Relaxed crystal structures

Ir3Si4 (Pnma), relaxed in r2SCAN:
{"group": "Pnma", "cell": {"a": 21.512, "b": 3.495, "c": 5.435}, "sites": [["Ir", "4c", 0.0596, 0.25, -0.0015], ["Ir", "4c", 0.0833, 0.25, 0.4987], ["Ir", "4c", 0.1971, 0.75, 0.478], ["Si", "4c", 0.0207, 0.75, 0.3186], ["Si", "4c", 0.117, 0.75, 0.7988], ["Si", "4c", 0.1612, 0.25, 0.1923], ["Si", "4c", 0.2252, 0.75, -0.0424]]}

MoSi2CN3 (Pnma), relaxed in r2SCAN:
{"group": "Pnma", "cell": {"a": 20.318, "b": 2.909, "c": 5.059}, "sites": [["Mo", "4c", 0.2486, 0.25, 0.2531], ["C", "4c", 0.1891, 0.25, 0.5881], ["N", "4c", 0.1874, 0.75, 0.084], ["Si", "4c", 0.0992, 0.25, 0.5828], ["Si", "4c", 0.1014, 0.75, 0.0835], ["N", "4c", 0.0766, 0.25, 0.9181], ["N", "4c", 0.0752, 0.75, 0.4142]]}

TcSi2CN3 (Pnma), relaxed in r2SCAN:
{"group": "Pnma", "cell": {"a": 20.389, "b": 2.878, "c": 4.995}, "sites": [["Tc", "4c", 0.2484, 0.25, 0.2504], ["C", "4c", 0.1907, 0.25, 0.5881], ["N", "4c", 0.1881, 0.75, 0.0791], ["Si", "4c", 0.1014, 0.25, 0.5832], ["Si", "4c", 0.1017, 0.75, 0.0835], ["N", "4c", 0.0772, 0.25, 0.9183], ["N", "4c", 0.0765, 0.75, 0.4148]]}

NbSi2P4 (P63/mmc), relaxed in r2SCAN:
{"group": "P6_3/mmc", "cell": {"a": 3.528, "c": 25.884}, "sites": [["Nb", "2c", "1/3", "2/3", 0.25], ["P", "4f", "2/3", "1/3", 0.1928], ["Si", "4f", "2/3", "1/3", 0.106], ["P", "4f", "1/3", "2/3", 0.0679]]}

TaSi2P4 (P63/mmc), relaxed in r2SCAN:
{"group": "P6_3/mmc", "cell": {"a": 3.524, "c": 25.834}, "sites": [["Ta", "2c", "1/3", "2/3", 0.25], ["P", "4f", "2/3", "1/3", 0.1933], ["Si", "4f", "2/3", "1/3", 0.1062], ["P", "4f", "1/3", "2/3", 0.0681]]}

TaSi2AsP3 (Pnma), relaxed in r2SCAN:
{"group": "Pnma", "cell": {"a": 26.172, "b": 3.548, "c": 6.14}, "sites": [["Ta", "4c", 0.2491, 0.25, 0.0828], ["As", "4c", 0.1904, 0.25, 0.4183], ["P", "4c", 0.1939, 0.75, 0.9143], ["Si", "4c", 0.1015, 0.25, 0.416], ["Si", "4c", 0.1073, 0.75, 0.9154], ["P", "4c", 0.0682, 0.25, 0.0767], ["P", "4c", 0.0661, 0.75, 0.588]]}

TaSi2P2SeS (Pnma), relaxed in r2SCAN:
{"group": "Pnma", "cell": {"a": 29.103, "b": 3.473, "c": 6.009}, "sites": [["Ta", "4c", 0.2498, 0.25, 0.5778], ["S", "4c", 0.1991, 0.25, 0.2465], ["Se", "4c", 0.1917, 0.75, 0.746], ["Si", "4c", 0.0402, 0.25, 0.2496], ["Si", "4c", 0.0402, 0.75, 0.7505], ["P", "4c", 0.0748, 0.25, 0.5832], ["P", "4c", 0.0751, 0.75, 0.0838]]}

TiSi2P2SeS (Pnma), relaxed in r2SCAN:
{"group": "Pnma", "cell": {"a": 28.726, "b": 3.509, "c": 6.079}, "sites": [["Ti", "4c", -0.0006, 0.25, 0.2566], ["S", "4c", 0.0476, 0.25, 0.5854], ["Se", "4c", 0.0536, 0.75, 0.0815], ["Si", "4c", 0.2089, 0.25, 0.5798], ["Si", "4c", 0.2087, 0.75, 0.0797], ["P", "4c", 0.1739, 0.25, 0.2467], ["P", "4c", 0.1739, 0.75, 0.7461]]}

TiSi2AsPS2 (Pnma), relaxed in r2SCAN:
{"group": "Pnma", "cell": {"a": 28.33, "b": 3.533, "c": 6.12}, "sites": [["Ti", "4c", 0.0015, 0.25, 0.2521], ["S", "4c", 0.0479, 0.25, 0.5843], ["S", "4c", 0.048, 0.75, 0.0825], ["Si", "4c", 0.2084, 0.25, 0.582], ["Si", "4c", 0.2083, 0.75, 0.0893], ["P", "4c", 0.1735, 0.25, 0.2531], ["As", "4c", 0.1683, 0.75, 0.7516]]}

TiSi2As2SeS (Pnma), relaxed in r2SCAN:
{"group": "Pnma", "cell": {"a": 28.92, "b": 3.608, "c": 6.248}, "sites": [["Ti", "4c", -0.0012, 0.25, 0.2564], ["S", "4c", 0.0459, 0.25, 0.5855], ["Se", "4c", 0.0518, 0.75, 0.0817], ["Si", "4c", 0.2094, 0.25, 0.5789], ["Si", "4c", 0.2092, 0.75, 0.0788], ["As", "4c", 0.1712, 0.25, 0.2461], ["As", "4c", 0.1713, 0.75, 0.745]]}

TiSi2P2SeS (Pnma), relaxed in r2SCAN:
{"group": "Pnma", "cell": {"a": 28.054, "b": 3.512, "c": 6.083}, "sites": [["Ti", "4c", -0.0006, 0.25, 0.2568], ["S", "4c", 0.0488, 0.25, 0.5854], ["Se", "4c", 0.0547, 0.75, 0.0815], ["Si", "4c", 0.2076, 0.25, 0.2489], ["Si", "4c", 0.208, 0.75, 0.7489], ["P", "4c", 0.1722, 0.25, 0.9149], ["P", "4c", 0.172, 0.75, 0.4162]]}

TiSi2P2SeS (Pnma), relaxed in r2SCAN:
{"group": "Pnma", "cell": {"a": 25.157, "b": 4.043, "c": 5.734}, "sites": [["Ti", "4c", 0.25, 0.25, 0.0608], ["P", "4c", 0.1964, 0.25, 0.4197], ["P", "4c", 0.1965, 0.75, 0.9204], ["Si", "4c", 0.1092, 0.25, 0.4177], ["Si", "4c", 0.109, 0.75, 0.9399], ["S", "4c", 0.0743, 0.25, 0.0569], ["Se", "4c", 0.0674, 0.75, 0.5584]]}
